Relaxed structures: P4/nmm AgLaOS(001) on Fm-3m MgO(100)

1 cell of AgLaOS(001) on 2 of MgO(100), with [010] along [001]; the film is strained by +3.3% and +3.3% in the plane and −3.8% along its normal. The learned potential PET-MAD placed the film on the substrate, for up to three pairs of terminations. DFT then relaxed up to 6 Å on each side of the interface, with the rest of the substrate held and the rest of the film rigid, and the same atoms of each slab alone.

The interface (4 Ag, 4 La, 18 Mg, 22 O and 4 S atoms), relaxed in r2SCAN+rVV10:
52
Lattice="2.9591 2.9591 0 -2.9591 2.9591 0 0 0 50.4" pbc="T T F"
O 1.477 1.479 7.417
Mg -0.003 2.959 7.433
Mg 2.956 2.959 7.433
O 1.477 4.438 7.417
Mg 1.477 1.479 9.521
O -0.003 2.958 9.54
O 2.956 2.959 9.54
Mg 1.477 4.439 9.521
O 1.478 1.479 11.633
Mg -0.002 2.959 11.616
Mg 2.957 2.959 11.616
O 1.478 4.438 11.633
O 0 0 13.716
Mg -1.48 1.48 13.716
Mg 1.48 1.48 13.716
O 0 2.959 13.716
Mg 0 0 15.808
O -1.48 1.48 15.808
O 1.48 1.48 15.808
Mg 0 2.959 15.808
O 0 0 17.901
Mg -1.48 1.48 17.901
Mg 1.48 1.48 17.901
O 0 2.959 17.901
Mg 0 0 19.998
O -1.479 1.479 19.999
O 1.48 1.479 20
Mg 0 2.959 20.002
O 0 0 22.097
Mg -1.479 1.479 22.09
Mg 1.48 1.479 22.11
O 0 2.959 22.105
O -1.479 1.479 24.213
Mg -2.959 2.959 24.172
Mg 0 2.959 24.246
O -1.479 4.438 24.195
Ag 1.482 4.435 26.592
S 0.004 2.954 27.73
La 0 5.911 29.345
O -1.479 4.431 30.521
O 1.481 4.431 30.49
La 0 2.953 31.674
S 0.001 5.903 33.173
Ag -1.481 4.429 34.838
Ag 1.481 4.431 34.837
S 0.003 2.947 36.503
La -0.001 5.909 38.012
O -1.483 4.428 39.201
O 1.476 4.428 39.172
La 0.001 2.955 40.317
S -0.015 5.893 41.974
Ag -1.488 4.408 43.044

The strained slab of P4/nmm AgLaOS(001) alone (4 Ag, 4 La, 4 O and 4 S atoms), relaxed in r2SCAN+rVV10:
16
Lattice="2.9591 2.9591 0 -2.9591 2.9591 0 0 0 30.24" pbc="T T F"
Ag 1.487 4.426 6.92
S 0.004 2.949 7.986
La 0.002 5.908 9.619
O -1.477 4.428 10.799
O 1.482 4.428 10.77
La 0.002 2.95 11.95
S 0.003 5.9 13.45
Ag -1.48 4.426 15.114
Ag 1.483 4.428 15.113
S 0.004 2.944 16.779
La 0.001 5.906 18.289
O 1.478 4.425 19.449
O -1.482 4.425 19.478
La 0.003 2.952 20.594
S -0.013 5.89 22.251
Ag -1.486 4.405 23.321
